Relaxed structures from a DFT study of these cases:
- MoO2Cl2 adsorbed on a full inhibitor layer of aniline (bound by aniline → C6H6N* + ½ H2; 1.9 per nm²), less one molecule per cell, on bare Ru(0001)
- the reaction MoO2Cl2 → MoO2Cl* + Cl* at a full inhibitor layer of aniline (bound by aniline → C6H6N* + ½ H2; 1.9 per nm²), less one molecule per cell, on bare Ru(0001)
- the reaction MoO2Cl2 → MoO2Cl* + Cl* at a full inhibitor layer of aniline (bound by aniline → C6H6N* + ½ H2; 1.9 per nm²) on bare Ru(0001)
- MoO2Cl2 adsorbed on a full inhibitor layer of aniline (bound by aniline → C6H6N* + ½ H2; 1.9 per nm²) on bare Ru(0001)

They can include metastable forms and reference structures, such as a clean host or a free molecule. Learned potentials proposed many of the starting structures, and made any amorphous part.

A slab (C12Cl2H12MoN2O2Ru100), relaxed in r2SCAN+rVV10 with the first 50 atoms held:
131
Lattice="13.485 0 0 -6.7425 11.6784 0 0 0 22.5" pbc="T T F"
Ru 0 1.557 6
Ru 2.697 1.557 6
Ru 5.394 1.557 6
Ru 8.091 1.557 6
Ru 10.788 1.557 6
Ru -1.349 3.893 6
Ru 1.348 3.893 6
Ru 4.045 3.893 6
Ru 6.742 3.893 6
Ru 9.439 3.893 6
Ru -2.697 6.229 6
Ru 0 6.229 6
Ru 2.697 6.229 6
Ru 5.394 6.229 6
Ru 8.091 6.229 6
Ru -4.046 8.564 6
Ru -1.349 8.564 6
Ru 1.348 8.564 6
Ru 4.045 8.564 6
Ru 6.742 8.564 6
Ru -5.394 10.9 6
Ru -2.697 10.9 6
Ru 0 10.9 6
Ru 2.697 10.9 6
Ru 5.394 10.9 6
Ru 1.348 0.779 8.126
Ru 4.045 0.779 8.126
Ru 6.742 0.779 8.126
Ru 9.439 0.779 8.126
Ru 12.136 0.779 8.126
Ru 0 3.114 8.126
Ru 2.697 3.114 8.126
Ru 5.394 3.114 8.126
Ru 8.091 3.114 8.126
Ru 10.788 3.114 8.126
Ru -1.349 5.45 8.126
Ru 1.348 5.45 8.126
Ru 4.045 5.45 8.126
Ru 6.742 5.45 8.126
Ru 9.439 5.45 8.126
Ru -2.697 7.786 8.126
Ru 0 7.786 8.126
Ru 2.697 7.786 8.126
Ru 5.394 7.786 8.126
Ru 8.091 7.786 8.126
Ru -4.046 10.121 8.126
Ru -1.349 10.121 8.126
Ru 1.348 10.121 8.126
Ru 4.045 10.121 8.126
Ru 6.742 10.121 8.126
Ru 8.09 1.556 10.249
Ru -1.337 3.898 10.241
Ru 2.701 6.233 10.25
Ru 5.392 6.229 10.223
Ru -1.349 8.553 10.249
Ru 4.042 8.558 10.242
Ru -5.39 10.904 10.244
Ru -2.695 10.9 10.224
Ru 2.704 10.898 10.225
Ru 5.394 10.899 10.248
Ru -0.005 1.567 10.256
Ru 2.689 1.561 10.255
Ru 5.4 1.554 10.266
Ru 10.787 1.563 10.27
Ru 1.355 3.897 10.251
Ru 4.055 3.89 10.252
Ru 6.745 3.888 10.259
Ru 9.449 3.891 10.265
Ru -2.698 6.232 10.263
Ru 0.008 6.23 10.26
Ru 8.09 6.232 10.271
Ru -4.041 8.56 10.262
Ru 1.347 8.565 10.252
Ru 6.752 8.558 10.257
Ru 0.003 10.907 10.261
Ru 9.43 0.732 12.326
Ru 12.193 0.727 12.33
Ru 1.351 0.837 12.29
Ru 4.031 0.821 12.316
Ru 2.67 3.139 12.278
Ru 5.394 3.118 12.298
Ru 8.116 3.108 12.33
Ru 0.053 3.154 12.295
Ru 10.869 3.176 12.335
Ru 1.332 5.447 12.294
Ru 4.029 5.439 12.345
Ru 6.753 5.439 12.321
Ru -1.318 5.491 12.297
Ru 9.488 5.452 12.292
Ru -2.668 7.739 12.31
Ru 0.035 7.76 12.296
Ru 2.652 7.818 12.313
Ru 5.375 7.832 12.302
Ru -4.052 10.127 12.321
Ru -1.325 10.083 12.318
Ru 1.39 10.104 12.286
Ru 4.017 10.126 12.277
Ru 6.734 10.122 12.276
Ru 6.768 0.767 12.363
Ru 8.109 7.787 12.359
O 11.217 3.02 14.336
C 2.906 0.051 14.417
C 4.167 0.728 14.446
N 6.562 0.651 14.437
C 4.214 7.083 14.404
C 6.698 7.076 14.425
C 5.453 7.814 14.436
C -2.702 9.549 14.44
C -1.346 11.635 14.426
Mo 10.332 1.415 14.531
C 5.413 4.938 14.463
C 6.668 5.631 14.469
C 4.175 5.65 14.5
N 7.88 7.755 14.472
C -1.415 10.187 14.474
C -3.918 10.3 14.478
Cl 12.546 0.243 14.686
H 2.019 0.621 14.698
Cl 8.379 2.991 14.723
H 3.306 7.629 14.671
H -2.749 8.492 14.708
H 7.351 0.12 14.811
H 5.427 3.888 14.758
H 8.619 7.126 14.788
H 5.469 8.821 14.843
H -4.815 9.817 14.848
H 4.23 1.725 14.867
H 7.534 5.137 14.889
H 3.292 5.175 14.912
H -0.566 9.648 14.882
O 9.669 0.55 15.851

A slab (C12Cl2H12MoN2O2Ru100), relaxed in r2SCAN+rVV10 with the first 50 atoms held:
131
Lattice="13.485 0 0 -6.7425 11.6784 0 0 0 22.5" pbc="T T F"
Ru 0 1.557 6
Ru 2.697 1.557 6
Ru 5.394 1.557 6
Ru 8.091 1.557 6
Ru 10.788 1.557 6
Ru -1.349 3.893 6
Ru 1.348 3.893 6
Ru 4.045 3.893 6
Ru 6.742 3.893 6
Ru 9.439 3.893 6
Ru -2.697 6.229 6
Ru 0 6.229 6
Ru 2.697 6.229 6
Ru 5.394 6.229 6
Ru 8.091 6.229 6
Ru -4.046 8.564 6
Ru -1.349 8.564 6
Ru 1.348 8.564 6
Ru 4.045 8.564 6
Ru 6.742 8.564 6
Ru -5.394 10.9 6
Ru -2.697 10.9 6
Ru 0 10.9 6
Ru 2.697 10.9 6
Ru 5.394 10.9 6
Ru 1.348 0.779 8.126
Ru 4.045 0.779 8.126
Ru 6.742 0.779 8.126
Ru 9.439 0.779 8.126
Ru 12.136 0.779 8.126
Ru 0 3.114 8.126
Ru 2.697 3.114 8.126
Ru 5.394 3.114 8.126
Ru 8.091 3.114 8.126
Ru 10.788 3.114 8.126
Ru -1.349 5.45 8.126
Ru 1.348 5.45 8.126
Ru 4.045 5.45 8.126
Ru 6.742 5.45 8.126
Ru 9.439 5.45 8.126
Ru -2.697 7.786 8.126
Ru 0 7.786 8.126
Ru 2.697 7.786 8.126
Ru 5.394 7.786 8.126
Ru 8.091 7.786 8.126
Ru -4.046 10.121 8.126
Ru -1.349 10.121 8.126
Ru 1.348 10.121 8.126
Ru 4.045 10.121 8.126
Ru 6.742 10.121 8.126
Ru 2.688 1.563 10.241
Ru 10.802 1.551 10.248
Ru 4.051 3.89 10.249
Ru 9.451 3.897 10.236
Ru -2.707 6.239 10.232
Ru 2.709 6.236 10.247
Ru 5.396 6.229 10.222
Ru 4.038 8.565 10.245
Ru 6.747 8.562 10.249
Ru -2.697 10.901 10.228
Ru 5.397 1.549 10.26
Ru 8.089 1.55 10.254
Ru 0.004 1.554 10.255
Ru -1.334 3.886 10.25
Ru 1.346 3.901 10.26
Ru 6.74 3.883 10.253
Ru 0.01 6.223 10.252
Ru 8.086 6.232 10.276
Ru -4.044 8.566 10.268
Ru -1.348 8.551 10.256
Ru 1.35 8.568 10.252
Ru -5.388 10.905 10.26
Ru -0.003 10.906 10.263
Ru 2.699 10.906 10.258
Ru 5.399 10.904 10.254
Ru 9.469 0.736 12.283
Ru 12.148 0.739 12.296
Ru 1.329 0.795 12.303
Ru 4.025 0.826 12.316
Ru 2.695 3.119 12.272
Ru 5.387 3.113 12.291
Ru 8.129 3.113 12.288
Ru 10.779 3.106 12.293
Ru 4.046 5.437 12.325
Ru 6.753 5.426 12.324
Ru 9.478 5.422 12.309
Ru 1.389 5.49 12.345
Ru -2.671 7.753 12.303
Ru 0.024 7.796 12.29
Ru 2.677 7.838 12.296
Ru 5.382 7.829 12.312
Ru -4.047 10.131 12.326
Ru -1.319 10.085 12.339
Ru 1.392 10.102 12.289
Ru 4.038 10.165 12.295
Ru 6.721 10.152 12.285
Ru 6.769 0.792 12.35
Ru 0.004 3.059 12.359
Ru -1.342 5.499 12.353
Ru 8.104 7.795 12.361
Cl 9.485 3.7 14.277
C 2.944 0.022 14.422
C 5.441 0.044 14.437
C 4.176 0.758 14.447
C 5.452 4.874 14.446
O 1.213 5.683 14.434
C 4.255 7.016 14.409
C 6.744 7.007 14.436
C 5.495 7.743 14.447
N 6.587 0.783 14.465
O -0.204 3.2 14.454
Mo -0.417 4.964 14.485
C 4.212 5.584 14.478
C 6.707 5.56 14.477
N 7.918 7.698 14.479
C -2.57 9.575 14.465
C -3.822 10.271 14.485
C -1.317 10.271 14.497
H 2.031 0.558 14.695
H 5.458 3.818 14.723
H 3.342 7.553 14.677
H -2.567 8.521 14.747
H 7.377 0.22 14.781
H 8.673 7.073 14.77
H 4.187 1.758 14.867
H 7.568 5.049 14.889
H 3.32 5.111 14.87
H 5.515 8.746 14.858
H -4.698 9.752 14.858
H -0.441 9.767 14.896
Cl -1.709 5.888 16.145

A slab (C12Cl2H12MoN2O2Ru100), relaxed in r2SCAN+rVV10 with the first 50 atoms held:
131
Lattice="13.485 0 0 -6.7425 11.6784 0 0 0 22.5" pbc="T T F"
Ru 0 1.557 6
Ru 2.697 1.557 6
Ru 5.394 1.557 6
Ru 8.091 1.557 6
Ru 10.788 1.557 6
Ru -1.349 3.893 6
Ru 1.348 3.893 6
Ru 4.045 3.893 6
Ru 6.742 3.893 6
Ru 9.439 3.893 6
Ru -2.697 6.229 6
Ru 0 6.229 6
Ru 2.697 6.229 6
Ru 5.394 6.229 6
Ru 8.091 6.229 6
Ru -4.046 8.564 6
Ru -1.349 8.564 6
Ru 1.348 8.564 6
Ru 4.045 8.564 6
Ru 6.742 8.564 6
Ru -5.394 10.9 6
Ru -2.697 10.9 6
Ru 0 10.9 6
Ru 2.697 10.9 6
Ru 5.394 10.9 6
Ru 1.348 0.779 8.126
Ru 4.045 0.779 8.126
Ru 6.742 0.779 8.126
Ru 9.439 0.779 8.126
Ru 12.136 0.779 8.126
Ru 0 3.114 8.126
Ru 2.697 3.114 8.126
Ru 5.394 3.114 8.126
Ru 8.091 3.114 8.126
Ru 10.788 3.114 8.126
Ru -1.349 5.45 8.126
Ru 1.348 5.45 8.126
Ru 4.045 5.45 8.126
Ru 6.742 5.45 8.126
Ru 9.439 5.45 8.126
Ru -2.697 7.786 8.126
Ru 0 7.786 8.126
Ru 2.697 7.786 8.126
Ru 5.394 7.786 8.126
Ru 8.091 7.786 8.126
Ru -4.046 10.121 8.126
Ru -1.349 10.121 8.126
Ru 1.348 10.121 8.126
Ru 4.045 10.121 8.126
Ru 6.742 10.121 8.126
Ru 8.095 1.548 10.25
Ru -0.005 1.561 10.24
Ru 2.684 1.563 10.244
Ru 1.353 3.899 10.214
Ru 6.744 3.877 10.247
Ru 5.39 6.226 10.225
Ru -1.348 8.555 10.242
Ru -2.695 10.897 10.225
Ru 5.394 10.899 10.23
Ru 5.396 1.547 10.258
Ru 10.797 1.566 10.263
Ru -1.34 3.894 10.263
Ru 4.052 3.892 10.252
Ru 9.448 3.898 10.257
Ru -2.696 6.225 10.268
Ru -0.005 6.224 10.265
Ru 2.705 6.239 10.26
Ru 8.086 6.232 10.268
Ru -4.043 8.56 10.265
Ru 1.347 8.565 10.262
Ru 4.039 8.563 10.256
Ru 6.748 8.557 10.261
Ru -5.387 10.899 10.255
Ru -0.004 10.901 10.268
Ru 2.694 10.9 10.26
Ru 1.355 0.823 12.293
Ru 4.021 0.825 12.311
Ru 9.424 0.765 12.275
Ru 12.148 0.756 12.298
Ru 0.054 3.094 12.33
Ru 2.657 3.137 12.274
Ru 5.396 3.108 12.291
Ru 8.11 3.098 12.267
Ru 4.034 5.429 12.345
Ru 6.775 5.394 12.323
Ru 9.453 5.449 12.285
Ru 1.357 5.456 12.285
Ru -2.683 7.77 12.298
Ru 0.05 7.777 12.288
Ru 2.649 7.806 12.307
Ru 5.391 7.788 12.313
Ru -4.047 10.127 12.32
Ru -1.321 10.083 12.342
Ru 1.384 10.095 12.294
Ru 4.052 10.145 12.318
Ru 6.723 10.142 12.292
Ru 6.766 0.793 12.356
Ru 10.741 3.087 12.379
Ru -1.337 5.516 12.356
Ru 8.111 7.772 12.357
Cl 5.413 10.991 14.278
C 2.915 0.024 14.411
C 5.414 0.052 14.438
C 4.147 0.762 14.443
C 5.529 4.735 14.428
O -1.052 5.526 14.423
C 4.315 6.869 14.449
C 6.811 6.87 14.436
C 5.553 7.596 14.443
C -2.593 9.579 14.445
N 6.562 0.789 14.476
Mo -0.79 3.753 14.536
C 4.28 5.44 14.5
C 6.787 5.424 14.479
N 7.971 7.587 14.477
C -3.85 10.272 14.472
C -1.34 10.277 14.491
H 2.005 0.563 14.691
H 5.54 3.674 14.692
H 8.743 6.976 14.748
H 3.415 7.41 14.741
H -2.589 8.523 14.723
H 7.346 0.221 14.794
H -4.724 9.751 14.848
H 4.147 1.761 14.863
Cl 10.539 2.853 14.858
H 3.41 4.941 14.912
H 7.658 4.903 14.867
H 5.577 8.587 14.877
H -0.469 9.776 14.903
O 0.385 3.247 15.661
